Relaxed structures: Nb3Mn on amorphous Al2O3

The learned potential PET-MAD made the oxide and the electrode by melting and quenching. DFT then relaxed the atoms toward forces of 0.1 eV/Å.

A periodic stack of oxide and electrode (Al58Mn19Nb55O87), relaxed in r2SCAN:
219
Lattice="10.5 0 0 0 10.5 0 0 0 28.1553" pbc="T T T"
O 8.742 2.378 0.273
O 0.693 6.714 0.258
Al 1.433 2.973 0.438
O 6.27 6.653 0.386
O 8.707 8.322 0.455
Al 8.292 10.111 0.512
Al 4.615 1.265 0.622
O 3.212 2.385 0.59
O 8.916 5.804 0.604
O 0.106 3.999 1.104
O 1.882 9.524 1.065
Al 4.983 5.717 1.167
Al 7.305 7.69 1.341
O 0.829 1.443 1.397
O 3.364 6.347 1.45
O 6.737 9.311 1.5
Al 10.354 5.629 1.719
Al 8.896 2.226 2.033
O 8.387 0.52 2.062
O 5.579 1.311 2.113
O 7.588 3.36 2.583
O 5.637 5.002 2.593
Al 1.936 9.493 2.813
Al 6.736 10.486 2.821
O 1.013 6.272 2.905
O 7.251 6.946 2.926
Al 7.559 5.103 3.15
Al 2.712 6.506 3.066
Al 0.873 1.282 3.185
Al 6.177 2.51 3.311
O 9.311 5.453 3.302
O 2.594 0.516 3.428
O 10.035 2.456 3.374
O 0.324 10.016 3.485
O 2.697 8.159 3.72
O 3.269 5.218 4.113
O 5.922 9.348 4.074
O 7.02 1.209 4.205
Al 5.101 4.987 4.301
O 4.997 3.193 4.428
Al 10.495 6.198 4.397
Al 6.597 7.694 4.388
O 6.989 4.808 4.819
O 1.281 1.982 4.986
Al 10.418 3.102 4.991
O 5.258 6.662 4.999
Al 2.513 0.774 5.213
O 0.412 7.737 5.193
Al 10.469 9.501 5.157
O 0.681 4.744 5.272
O 7.841 7.92 5.528
Al 2.339 8.197 5.561
Al 5.214 10.009 5.591
O 4.183 0.965 5.723
Al 2.437 4.953 5.698
Al 7.788 1.303 5.828
O 8.915 2.834 5.849
O 1.643 9.841 5.872
O 9.092 10.37 5.877
O 4.083 8.758 6.13
Al 4.796 2.619 6.161
Al 7.598 4.011 6.28
O 2.781 6.605 6.298
O 6.552 2.57 6.499
O 3.483 3.804 6.503
Al 4.522 7.093 6.6
O 6.646 10.398 6.602
Al 7.992 9.168 6.697
O 7.925 5.095 7.591
O 5.585 6.619 7.856
O 7.993 8.287 8.205
Al 7.308 6.594 8.451
Nb 3.329 3.7 8.71
Nb 5.851 0.763 8.761
Nb 1.653 9.473 8.821
Nb 10.389 0.675 9.486
Nb 8.541 4.293 9.483
Mn 5.329 2.901 9.619
Nb 9.721 8.339 9.651
Nb 4.907 6.545 9.999
Nb 1.819 6.609 10.03
Nb 6.887 9.331 9.987
Nb 2.798 1.375 10.185
Nb 0.915 3.61 10.21
Nb 3.921 9.234 10.155
Nb 8.144 1.651 10.516
Mn 9.943 5.922 10.457
Nb 3.658 4.412 11.244
Nb 7.605 6.737 11.291
Nb 5.356 1.179 11.443
Nb 6.495 3.93 11.524
Mn 9.127 9.654 11.592
Nb 1.266 9.759 11.672
Mn 5.573 8.543 11.88
Nb 0.07 1.795 12.151
Nb 9.378 4.308 12.347
Mn 1.357 5.102 12.332
Nb 3.012 7.299 12.302
Nb 10.382 7.387 12.482
Mn 5.67 6.093 12.613
Nb 2.705 2.421 12.754
Mn 6.868 10.009 12.766
Nb 3.759 10.237 13.045
Nb 7.76 1.799 13.328
Nb 9.536 10.212 13.823
Nb 3.98 4.893 14.029
Nb 7.651 7.666 14.016
Nb 7.102 4.719 14.205
Nb 4.752 8.098 14.201
Nb 5.302 2.185 14.393
Mn 1.903 6.316 14.453
Mn 9.552 2.789 14.566
Nb 1.234 3.702 14.624
Nb 1.619 8.685 14.561
Nb 9.865 5.865 14.714
Nb 1.49 0.916 14.8
Mn 5.566 6.176 15.46
Nb 6.838 10.326 15.551
Mn 3.471 2.715 15.813
Nb 3.753 10.395 16.007
Nb 9.47 8.459 16.063
Nb 7.612 2.859 16.301
Mn 5.389 4.205 16.441
Mn 6.509 8.096 16.427
Nb 9.755 0.964 16.464
Nb 3.485 7.708 16.463
Mn 0.85 6.637 16.643
Nb 2.904 5.022 16.794
Nb 10.278 4.055 16.953
Nb 7.949 5.951 17.042
Nb 1.214 9.518 17.412
Nb 5.196 1.651 17.496
Nb 2.066 2.083 17.622
Mn 7.835 1.046 17.998
Nb 7.962 8.923 18.118
Nb 5.321 6.49 18.168
Nb 5.375 9.401 18.32
Mn 3.167 10 18.353
Mn 6.286 4.125 18.462
Mn 10.219 2.346 18.57
Nb 10.244 6.907 18.726
Nb 2.744 7.17 18.964
Nb 4.042 3.92 19.139
Nb 1.278 4.706 19.213
Mn 6.625 2.086 19.33
Nb 8.545 3.809 19.26
Al 7.323 6.274 19.956
O 2.948 5.407 20.438
O 9.818 7.679 20.763
O 6.121 1.474 21.005
O 8.307 5.108 20.993
O 4.484 3.503 21.107
Al 0.832 6.825 21.252
O 7.048 7.519 21.288
Al 4.002 5.011 21.898
Al 8.605 8.181 21.916
Al 6.923 0.385 22.134
Al 5.704 2.817 22.234
O 0.358 5.279 22.218
Al 5.656 8.036 22.27
O 8.213 9.792 22.303
O 1.735 7.71 22.429
Al 9.102 5.252 22.542
O 4.318 6.797 22.453
O 5.365 9.819 22.629
O 5.649 4.536 23.031
O 7.145 1.873 23.114
O 2.863 4.36 23.162
O 9.126 7.039 23.281
O 4.593 2.04 23.537
Al 2.851 7.157 23.626
O 8.906 4.028 23.719
Al 1.214 4.79 23.689
Al 4.308 0.206 23.768
O 6.391 7.509 23.809
O 2.593 0.744 24.118
Al 2.906 2.72 24.117
Al 5.631 5.893 24.125
Al 8.192 2.579 24.312
O 1.198 3.208 24.509
O 1.254 6.371 24.592
Al 10.299 7.439 24.59
O 3.206 8.717 24.652
O 4.042 6.303 24.887
O 0.169 9.251 24.868
Al 1.856 9.899 25.015
O 9.45 1.499 25.15
O 5.164 0.36 25.343
Al 7.308 7.718 25.344
Al 5.285 2.134 25.43
O 6.98 2.573 25.619
O 6.695 5.947 25.617
O 7.756 9.477 25.553
O 3.779 3.055 25.671
Al 9.329 10.274 25.719
Al 0.119 2.755 25.825
Al 4.164 7.714 25.862
O 9.158 7.257 26.004
O 5.739 8.283 26.325
O 9.852 4.136 26.465
Al 6.117 9.987 26.552
O 1.951 10.089 26.767
O 1.004 2.001 27.139
Al 6.401 5.425 27.22
O 3.145 7.602 27.295
Al 7.188 2.343 27.436
Al 3.785 3.493 27.398
O 5.336 2.287 27.475
O 9.764 10.326 27.489
O 7.146 0.494 27.579
O 7.33 4.112 27.724
O 2.269 4.456 27.741
O 4.771 4.925 27.749
Al 9.608 7.105 27.712
Al 3.013 9.277 27.917
Al 0.857 0.406 28.037
Al 9.119 4.113 28.01
O 4.503 10.175 27.995
Al 2.325 6.182 28.076

A periodic stack of oxide and electrode (Al58Mn19Nb55O87), relaxed in r2SCAN:
219
Lattice="10.5 0 0 0 10.5 0 0 0 27.2431" pbc="T T T"
O 2.149 1.357 0.249
O 7.079 2.588 0.169
O 7.024 7.558 0.544
Al 8.156 1.276 0.578
Al 2.607 7.751 0.703
O 4.376 7.874 1.011
O 5.049 3.558 1.117
Al 6.912 4.223 1.102
O 2.147 9.38 1.144
O 0.258 3.118 1.255
Al 0.337 9.385 1.266
Al 1.393 4.635 1.431
O 2.244 6.384 1.691
Al 2.255 0.583 1.79
O 10.44 8.054 2.165
O 8.217 0.674 2.264
O 6.365 5.558 2.252
Al 7.225 7.096 2.281
O 0.549 0.33 2.4
O 10.472 5.247 2.416
Al 4.045 3.227 2.53
O 7.914 3.723 2.49
Al 9.677 3.695 2.53
O 2.623 4.202 2.736
O 3.533 1.465 2.76
Al 4.673 8.191 2.756
O 6.414 8.637 2.936
Al 2.747 5.897 3.303
Al 10.333 6.808 3.335
Al 9.669 0.853 3.376
O 8.515 6.871 3.392
Al 7.258 10.169 3.45
O 3.767 9.396 3.646
O 4.24 6.759 3.746
Al 6.692 4.407 3.816
O 9.853 2.53 3.888
O 4.958 3.696 3.983
Al 4.298 0.548 4.098
O 6.077 0.71 4.311
O 1.424 6.392 4.291
O 8.765 10.181 4.447
O 6.675 5.856 4.894
O 7.438 3.204 5.017
Al 8.333 6.535 5.182
O 10.04 7.724 5.17
O 9.369 5.109 5.257
Al 9.204 3.396 5.393
Al 5.169 6.63 5.356
Al 3.441 9.041 5.531
O 3.626 0.28 5.679
Al 6.513 1.9 5.717
Al 3.992 3.735 5.656
O 2.323 3.402 5.784
Al 0.994 6.998 5.884
Al 9.11 9.094 5.869
O 4.903 8.228 5.99
O 4.367 5.348 6.225
O 7.781 7.949 6.177
O 2.081 8.303 6.249
O 4.917 2.37 6.315
O 10.05 2.497 6.646
O 7.468 1.496 7.102
Al 1.326 2.893 7.163
O 9.628 10.127 7.15
Al 3.838 1.137 7.295
O 2.044 1.29 7.512
O 0.882 6.272 7.463
Al 9.164 1.306 7.759
Nb 4.612 5.789 8.297
Nb 7.458 7.524 8.261
Nb 4.875 8.762 8.388
Nb 2.316 7.734 8.516
Nb 9.713 6.303 8.878
Nb 6.435 1.998 8.965
Nb 1.767 5.14 9.141
Nb 9.803 9.398 9.209
Nb 1.905 0.178 9.27
Mn 4.752 0.694 9.523
Nb 4.078 3.639 9.681
Nb 0.414 2.913 10.066
Nb 6.833 5.303 10.069
Mn 5.992 7.636 10.23
Nb 7.091 9.9 10.178
Mn 9.259 1.088 10.271
Nb 3.917 6.594 10.844
Mn 9.914 4.97 10.89
Nb 0.891 7.649 10.912
Nb 3.68 9.534 10.939
Nb 7.999 3.025 11.091
Nb 8.434 7.274 11.255
Nb 2.958 1.931 11.512
Nb 0.821 0.198 11.834
Mn 9.2 9.348 11.752
Nb 2.012 4.967 11.944
Nb 5.712 1.324 12.062
Nb 5.137 4.122 12.239
Nb 5.849 8.971 12.488
Mn 6.046 6.411 12.558
Mn 7.83 5.213 12.858
Nb 8.38 0.591 12.968
Nb 9.988 3.038 13.021
Nb 2.684 7.935 13.042
Nb 10.189 5.723 13.422
Mn 7.114 2.809 13.729
Mn 3.742 5.397 13.808
Nb 0.08 8.448 13.832
Nb 3.485 0.203 13.86
Nb 2.311 3.11 13.935
Nb 7.905 7.939 14.085
Mn 4.758 2.733 14.263
Nb 4.764 7.907 14.722
Nb 0.519 0.766 14.767
Nb 6.257 0.102 14.894
Nb 6.123 5.302 14.909
Mn 8.268 4.099 15.163
Nb 1.785 6.373 15.248
Mn 8.689 1.851 15.347
Mn 8.643 10.146 15.476
Nb 2.28 9.214 15.935
Nb 0.428 3.645 15.957
Nb 9.28 6.215 16.114
Nb 2.838 1.68 16.426
Nb 6.232 2.501 16.357
Nb 3.645 4.317 16.395
Mn 9.935 8.612 16.362
Nb 6.896 8.075 16.56
Mn 9.936 1.6 17.132
Nb 4.74 10.091 17.123
Nb 3.954 7.085 17.199
Mn 8.518 3.439 17.39
Mn 1.531 5.242 17.613
Nb 6.852 5.295 17.642
Nb 7.805 0.32 17.773
Nb 0.499 10.139 17.961
Mn 1.823 3.121 18.06
Nb 1.117 7.428 18.057
Nb 4.868 3.133 18.494
Nb 8.815 7.708 18.574
Nb 9.78 4.959 18.772
Mn 3.547 8.991 18.78
Nb 5.881 7.996 19.083
Al 2.874 1.042 19.195
Nb 3.698 5.353 19.201
Al 9.752 2.137 19.449
O 1.911 10.054 19.792
O 7.293 0.364 19.92
O 4.456 1.57 20.104
O 10.156 3.636 20.435
O 7.733 8.264 20.383
O 2.117 2.13 20.637
Al 5.729 0.506 20.719
O 9.926 0.838 20.68
O 4.992 4.067 20.711
O 4.871 9.442 20.685
Al 8.617 9.905 20.763
O 5.042 6.807 21.03
Al 3.712 2.882 21.13
Al 0.783 10.283 21.124
Al 8.46 6.761 21.185
Al 1.111 3.401 21.336
O 2.498 4.504 21.623
Al 5.732 5.324 21.644
O 10.151 9.024 21.619
O 7.473 5.27 21.81
Al 4.621 8.248 21.922
O 5.941 1.282 22.306
O 8.074 10.08 22.5
O 1.473 0.086 22.766
O 8.409 2.538 22.8
O 3.894 2.826 22.925
O 8.364 7.461 22.87
O 0.776 2.843 23.006
Al 8.308 4.218 22.994
O 3.239 8.45 23.045
Al 7.548 1.111 23.119
Al 3.365 4.491 23.167
O 4.956 5.306 23.321
Al 9.378 9 23.289
O 5.637 8.584 23.358
Al 1.789 9.134 23.741
Al 0.642 1.268 23.805
Al 5.109 1.885 23.834
O 9.747 4.926 23.768
Al 7.133 7.957 24.011
O 0.381 8.208 24.145
O 9.821 0.229 24.342
Al 0.648 4.036 24.296
O 4.131 0.553 24.425
Al 4.242 9.258 24.4
O 2.237 4.892 24.472
O 7.427 4.471 24.551
O 6.637 1.099 24.685
Al 5.77 5.062 24.944
O 8.319 8.826 24.995
O 1.559 1.733 25.239
O 5.094 3.349 25.294
O 6.65 6.797 25.33
O 2.568 9.516 25.312
Al 8.938 4.7 25.543
O 10.29 3.567 25.791
Al 0.323 7.667 25.818
Al 2.942 0.739 25.908
O 5.252 8.987 25.877
Al 9.148 10.194 25.935
Al 6.053 0.078 26.022
O 9.592 6.422 26.003
Al 2.769 5.478 26.098
O 4.505 5.966 26.132
O 1.92 7.068 26.418
Al 7.992 6.817 26.557
O 4.713 0.996 26.823
Al 5.424 7.461 26.799
O 10.288 9.054 26.828
Al 0.667 2.344 26.88
Al 5.35 2.622 26.891
O 7.552 10.405 26.91
O 9.726 1.143 27.005
O 7.821 5.075 27.05
O 2.104 4.274 27.117

A periodic stack of oxide and electrode (Al58Mn19Nb55O87), relaxed in r2SCAN:
219
Lattice="10.5 0 0 0 10.5 0 0 0 27.8938" pbc="T T T"
O 8.71 8.316 0.047
O 8.678 1.773 0.22
O 0.648 10.427 0.308
O 6.389 0.124 0.377
O 6.163 7.446 0.579
Al 7.052 8.946 0.646
Al 7.019 5.931 0.774
Al 9.882 7.173 0.752
Al 10.179 1.247 0.912
Al 1.794 9.273 1.18
Al 2.761 1.644 1.48
O 5.57 5.104 1.531
Al 4.035 6.163 1.471
Al 7.55 0.971 1.644
O 0.837 7.811 1.687
O 8.595 6.33 1.778
O 1.018 2.081 1.885
O 6.646 2.361 2.132
O 3.735 2.919 2.125
O 2.639 0.001 2.24
O 7.456 9.632 2.298
O 9.273 0.971 2.42
Al 5.427 3.501 2.399
O 2.729 5.318 2.45
O 3.666 7.645 2.41
Al 1.746 6.747 2.998
Al 0.05 1.567 3.417
Al 3.047 3.849 3.54
O 0.257 5.886 3.546
Al 9.023 6.215 3.478
Al 2.553 0.302 4.043
O 4.799 4.179 3.96
Al 7.458 9.114 3.979
Al 4.042 8.059 4.12
O 0.768 0.176 4.303
O 3.048 1.973 4.419
O 8.465 7.63 4.365
O 2.098 7.769 4.396
O 8.802 4.832 4.524
O 5.905 8.435 4.477
O 10.369 2.695 4.661
Al 0.166 4.452 4.746
O 2.004 4.473 4.834
O 3.689 9.729 4.788
O 8.325 10.448 4.948
O 5.956 1.868 5.121
O 4.354 6.723 5.309
Al 4.921 5.084 5.451
Al 10.043 10.198 5.578
Al 4.362 2.171 5.672
Al 7.381 1.32 5.876
O 6.487 5.636 5.98
O 10.294 8.496 5.999
Al 7.977 4.68 6.089
Al 5.871 7.545 6.111
Al 1.499 7.924 6.054
Al 8.832 7.534 6.181
O 8.234 2.9 6.33
O 4.038 3.865 6.436
O 0.331 4.129 6.623
Al 3.779 9.793 6.588
Al 9.989 2.543 6.682
Al 2.124 4.691 6.655
O 7.403 8.295 6.811
O 10.1 0.807 6.894
O 4.105 0.963 6.918
O 8.94 5.957 6.904
O 1.786 6.445 6.9
O 2.119 9.33 6.927
O 4.857 8.56 7.197
O 7.205 0.508 7.417
Al 7.379 9.43 8.316
Nb 3.885 3.831 8.724
Nb 0.75 3.747 8.932
Nb 4.445 0.872 9.036
Nb 9.101 5.683 9.024
Nb 2.045 6.548 9.056
Nb 2.054 9.612 9.069
Nb 10.129 0.993 9.207
Nb 7.314 1.669 9.195
Nb 4.45 8.463 9.336
Mn 4.243 5.88 9.78
Nb 6.593 4.457 9.851
Nb 10.369 8.322 9.902
Nb 2.313 1.843 10.169
Nb 6.731 7.377 10.221
Mn 8.875 3.592 10.366
Mn 6.187 0.075 10.553
Mn 0.415 5.527 10.679
Nb 8.356 9.393 11.057
Mn 0.305 2.66 11.221
Nb 5.019 2.796 11.199
Nb 2.534 4.532 11.299
Mn 8.326 5.999 11.271
Mn 3.66 0.068 11.402
Nb 8.278 1.688 11.849
Nb 2.581 7.871 11.758
Nb 0.818 10.412 11.781
Nb 5.03 5.986 12.018
Nb 10.355 7.283 12.422
Nb 5.429 8.935 12.382
Nb 9.797 4.401 12.883
Nb 7.044 3.971 12.982
Nb 2.439 2.412 13.197
Mn 7.401 10.222 13.185
Nb 5.458 1.311 13.275
Mn 0.116 1.804 13.35
Nb 7.43 6.769 13.371
Nb 3.017 10.105 13.711
Nb 1.915 5.534 13.763
Nb 9.681 9.512 13.865
Nb 4.486 4.33 14.27
Nb 4.484 7.594 14.462
Nb 8.472 1.286 14.784
Nb 1.433 8.115 14.938
Mn 0.016 3.571 15.014
Mn 8.273 4.35 15.166
Nb 9.545 6.625 15.233
Nb 7.301 8.757 15.301
Mn 5.549 10.421 15.395
Nb 1.008 0.829 15.575
Nb 3.819 1.633 15.627
Nb 6.418 2.647 15.843
Mn 2.431 3.605 15.785
Nb 6.612 5.821 16.106
Mn 0.994 5.423 16.232
Nb 3.503 6.215 16.377
Mn 9.658 9.441 16.487
Nb 3.262 9.408 16.66
Mn 8.799 2.794 16.934
Mn 0.528 3.067 17.105
Nb 4.523 3.845 17.421
Nb 7.493 0.204 17.529
Nb 9.172 5.115 17.625
Nb 5.62 8.3 17.586
Mn 0.981 9.822 17.654
Nb 0.855 7.405 17.753
Nb 8.359 7.893 17.847
Nb 2.353 1.649 18.046
Nb 5.005 0.895 18.144
Nb 1.815 4.659 18.292
Nb 9.937 1.018 18.368
Nb 7.035 3.367 18.535
Nb 6.518 5.931 18.949
Nb 3.372 7.084 18.993
Mn 2.798 9.288 19.064
Al 8.615 9.711 20.436
O 9.785 0.8 20.477
Al 8.387 1.958 20.823
O 10.315 8.929 20.797
O 7.029 3.248 20.969
O 6.858 5.945 21.007
O 3.517 6.449 20.986
O 2.762 10.074 20.977
Al 0.858 10.448 21.053
O 4.973 1.177 21.161
O 1.512 1.791 21.188
O 7.56 0.436 21.388
O 3.779 3.383 21.4
Al 3.589 8.356 21.365
O 5.377 8.752 21.379
Al 3.212 1.402 21.52
Al 5.449 2.855 21.629
O 9.365 3.241 21.679
Al 8.077 4.705 21.838
Al 6.558 7.482 21.836
Al 9.713 7.662 21.829
O 8.088 8.363 21.751
Al 5.969 10.369 21.844
Al 3.144 4.963 21.882
O 9.473 5.909 21.986
Al 0.574 3.013 22.066
O 1.389 4.638 22.234
O 0.902 10.198 22.868
O 3.19 8.06 23.092
Al 0.291 5.71 23.186
O 0.461 7.475 23.156
O 3.195 1.223 23.316
O 5.546 2.792 23.414
O 7.535 4.838 23.496
O 3.886 5.261 23.451
O 6.02 7.257 23.515
O 5.668 10.433 23.564
Al 1.616 8.721 23.675
O 0.665 2.432 23.76
Al 1.612 0.855 24.067
Al 4.221 6.905 24.218
Al 4.713 1.394 24.261
Al 4.869 4.119 24.449
Al 6.956 6.088 24.521
O 0.119 5.056 24.808
O 2.111 9.806 24.975
Al 5.743 9.495 25.096
O 3.957 2.843 25.287
Al 0.394 3.272 25.311
O 5.503 5.493 25.331
O 2.505 6.758 25.438
O 8.383 6.699 25.493
O 4.634 8.169 25.529
O 4.943 0.446 25.798
O 10.289 9.072 25.847
O 7.251 9.227 25.843
O 1.35 1.459 25.919
O 9.341 3.463 26.135
Al 8.724 8.417 26.105
Al 9.309 5.32 26.211
Al 2.757 2.466 26.454
O 1.727 3.915 26.52
Al 1.155 9.957 26.462
Al 1.782 5.694 26.681
Al 3.388 7.744 26.656
O 6.322 2.635 26.932
Al 7.938 3.108 27.195
Al 5.406 1.232 27.279
O 0.087 6.113 27.342
O 7.93 4.914 27.524
O 2.473 8.993 27.477
O 3.554 1.612 27.788
O 3.183 6.322 27.789

A periodic stack of oxide and electrode (Al58Mn19Nb55O87), relaxed in r2SCAN:
219
Lattice="10.5 0 0 0 10.5 0 0 0 27.8421" pbc="T T T"
Al 5.2 5.243 0.278
Al 7.967 7.121 0.345
O 8.54 2.738 0.46
O 5.676 3.435 0.451
O 6.21 6.621 0.508
O 4.852 0.812 0.93
O 3.517 5.588 0.917
O 4.089 8.55 0.976
O 1.045 6.52 1.134
Al 3.25 10.248 1.052
Al 1.095 2.27 1.183
O 1.779 3.85 1.242
O 7.327 8.69 1.231
Al 2.58 7.569 1.271
Al 7.199 3.222 1.453
Al 8.831 1.006 1.574
Al 5.693 8.119 1.708
O 1.82 9.205 1.687
O 2.473 1.295 1.881
O 8.765 6.866 2.005
O 7.274 1.584 2.305
O 10.27 1.893 2.34
O 9.456 9.941 2.335
O 7.089 4.583 2.431
Al 2.374 5.138 2.373
Al 5.725 0.798 2.486
Al 10.389 6.351 2.492
Al 8.412 8.531 2.632
Al 0.538 9.309 2.883
O 5.627 9.639 2.896
O 2.826 6.926 3.003
Al 3.139 2.296 3.23
O 5.946 7.223 3.24
O 3.492 4.047 3.287
O 0.799 5.124 3.46
O 4.759 1.716 3.637
Al 6.822 5.762 3.646
O 10.365 7.801 3.564
Al 0.236 1.467 3.968
O 0.857 10.317 4.244
O 1.77 2.232 4.38
O 7.917 8.531 4.35
Al 6.129 8.949 4.458
Al 3.18 7.321 4.701
Al 4.165 4.464 4.901
O 5.808 4.984 4.921
O 8.151 5.897 4.867
Al 9.234 7.398 5.116
O 9.447 1.114 5.166
O 4.543 8.44 5.201
O 6.435 0.177 5.322
Al 1.127 5.068 5.252
O 2.892 5.649 5.338
Al 5.177 1.627 5.454
O 6.758 2.653 5.828
O 0.113 6.362 5.833
O 2.142 8.295 5.821
O 3.688 0.653 5.859
Al 7.814 1.208 5.913
O 3.913 3.033 5.869
Al 0.08 10.302 5.89
Al 2.363 2.009 6.147
Al 7.277 4.586 6.059
O 9.938 8.724 6.245
Al 3.464 9.473 6.229
O 1.224 3.682 6.442
O 1.272 0.683 6.825
O 8.822 3.983 6.959
Al 0.764 7.613 6.979
O 8.302 1.147 7.611
Al 10.403 3.661 7.891
O 3.486 9.354 7.962
Nb 2.831 4.557 8.075
Nb 5.412 5.486 8.426
Nb 7.343 2.988 8.478
Nb 8.268 5.508 8.611
Nb 3.211 7.38 8.795
Nb 1.991 0.312 8.983
Nb 7.205 0.103 9.088
Nb 0.771 5.913 9.327
Nb 7.029 7.876 9.296
Nb 4.487 2.791 9.507
Nb 9.625 1.344 9.582
Nb 4.775 9.708 9.56
Nb 10.344 8.454 9.807
Nb 1.583 2.803 10.279
Mn 5.016 7.266 10.495
Nb 9.19 4.052 10.659
Nb 6.244 4.79 10.713
Nb 3.226 5.344 10.801
Mn 0.731 10.472 10.872
Nb 6.638 1.699 11.109
Nb 2.633 8.455 11.348
Nb 3.587 0.671 11.382
Nb 8.471 9.784 11.351
Mn 0.649 6.232 11.484
Nb 8.131 6.886 11.459
Nb 9.747 1.921 12.214
Nb 5.72 9.145 12.296
Nb 4.153 3.29 12.449
Nb 0.062 8.564 12.765
Nb 1.48 3.972 12.9
Nb 4.709 6.329 13.04
Nb 7.262 3.744 13.057
Mn 7.679 0.767 13.195
Nb 9.627 5.563 13.325
Nb 1.815 0.7 13.421
Mn 3.308 9.155 13.606
Nb 1.836 6.8 13.734
Mn 8.026 8.291 13.833
Nb 5.179 1.16 13.909
Mn 6.958 6.414 13.878
Mn 5.434 8.474 14.7
Nb 9.427 10.167 14.659
Nb 10.097 2.663 14.77
Mn 7.582 1.948 14.977
Mn 3.299 5.182 14.993
Nb 5.62 3.866 15.1
Mn 9.972 7.279 15.21
Mn 6.667 10.153 15.204
Nb 2.838 2.714 15.315
Mn 1.387 8.96 15.253
Mn 0.734 4.921 15.412
Nb 8.347 4.902 15.605
Mn 3.472 7.508 15.591
Mn 5.629 6.258 15.803
Nb 3.787 10.29 15.939
Nb 0.948 0.74 16.259
Nb 7.612 7.878 16.332
Mn 8.319 0.457 16.776
Nb 1.544 6.633 16.822
Nb 5.425 1.966 17.17
Nb 3.676 4.759 17.19
Nb 0.583 3.526 17.29
Nb 10.01 8.867 17.303
Nb 8.141 2.858 17.393
Mn 6.077 9.949 17.377
Mn 2.891 1.661 17.53
Nb 4.763 7.895 17.568
Nb 6.601 5.214 17.659
Nb 9.576 6.126 17.868
Nb 2.103 9.214 17.879
Nb 10.097 0.804 18.678
Nb 4.142 0.128 18.943
Nb 7.787 9.33 19.032
Nb 7.428 1.353 19.356
O 9.796 6.33 19.901
Al 10.209 8.12 20.073
O 0.328 0.981 20.646
Al 1.662 10.307 20.818
O 3.411 0.498 20.959
O 8.698 8.65 20.997
O 1.219 8.53 21.062
Al 9.498 5.202 21.183
O 7.965 2.154 21.303
O 7.756 4.85 21.336
O 10.419 3.665 21.409
Al 9.71 2.023 21.476
Al 3.981 2.037 21.593
O 5.295 3.231 21.575
O 1.167 5.983 21.866
O 6.359 7.517 21.894
O 2.902 3.414 21.984
Al 6.969 3.44 22.091
Al 1.417 4.277 22.16
Al 2.215 7.41 22.151
O 3.729 6.079 22.399
O 3.685 8.555 22.363
Al 7.611 8.766 22.391
Al 4.387 4.456 22.577
Al 7.477 6.199 22.643
O 1.744 0.113 22.753
O 9.286 6.034 22.754
Al 4.886 7.335 22.86
Al 3.441 10.167 23.043
O 7.263 10.286 23.05
O 4.362 1.194 23.201
O 9.742 1.403 23.2
O 6.163 5.102 23.207
O 6.924 2.499 23.734
Al 0.278 6.23 23.697
Al 8.049 1.097 23.793
O 0.968 4.53 23.836
O 1.445 7.628 23.845
O 7.766 7.684 23.847
Al 0.721 0.8 23.984
Al 5.254 2.216 24.334
O 4.485 3.8 24.286
O 5.226 7.056 24.63
O 3.45 9.531 24.765
O 1.369 2.146 25.003
Al 5.408 5.251 25.025
Al 0.666 3.758 25.343
O 10.104 6.133 25.345
Al 1.843 8.663 25.279
Al 6.847 7.615 25.355
O 0.962 10.238 25.397
O 8.377 0.789 25.521
O 7.088 5.635 25.725
O 9.443 3.478 25.845
O 5.14 1.395 25.93
Al 8.771 5.176 26.045
O 6.108 9.361 26.037
Al 4.536 10.147 26.003
Al 1.813 1.13 26.435
O 1.377 4.795 26.607
O 4.438 4.977 26.556
O 8.102 8.108 26.617
Al 7.784 9.876 26.606
O 1.632 7.699 26.734
Al 9.144 1.883 26.857
Al 0.489 6.358 27.026
O 3.08 10.492 27.108
O 3.048 2.595 27.178
O 0.457 1.654 27.49
Al 4.7 2.107 27.54
Al 2.803 4.357 27.497
O 9.229 5.906 27.596
O 8.585 0.326 27.825
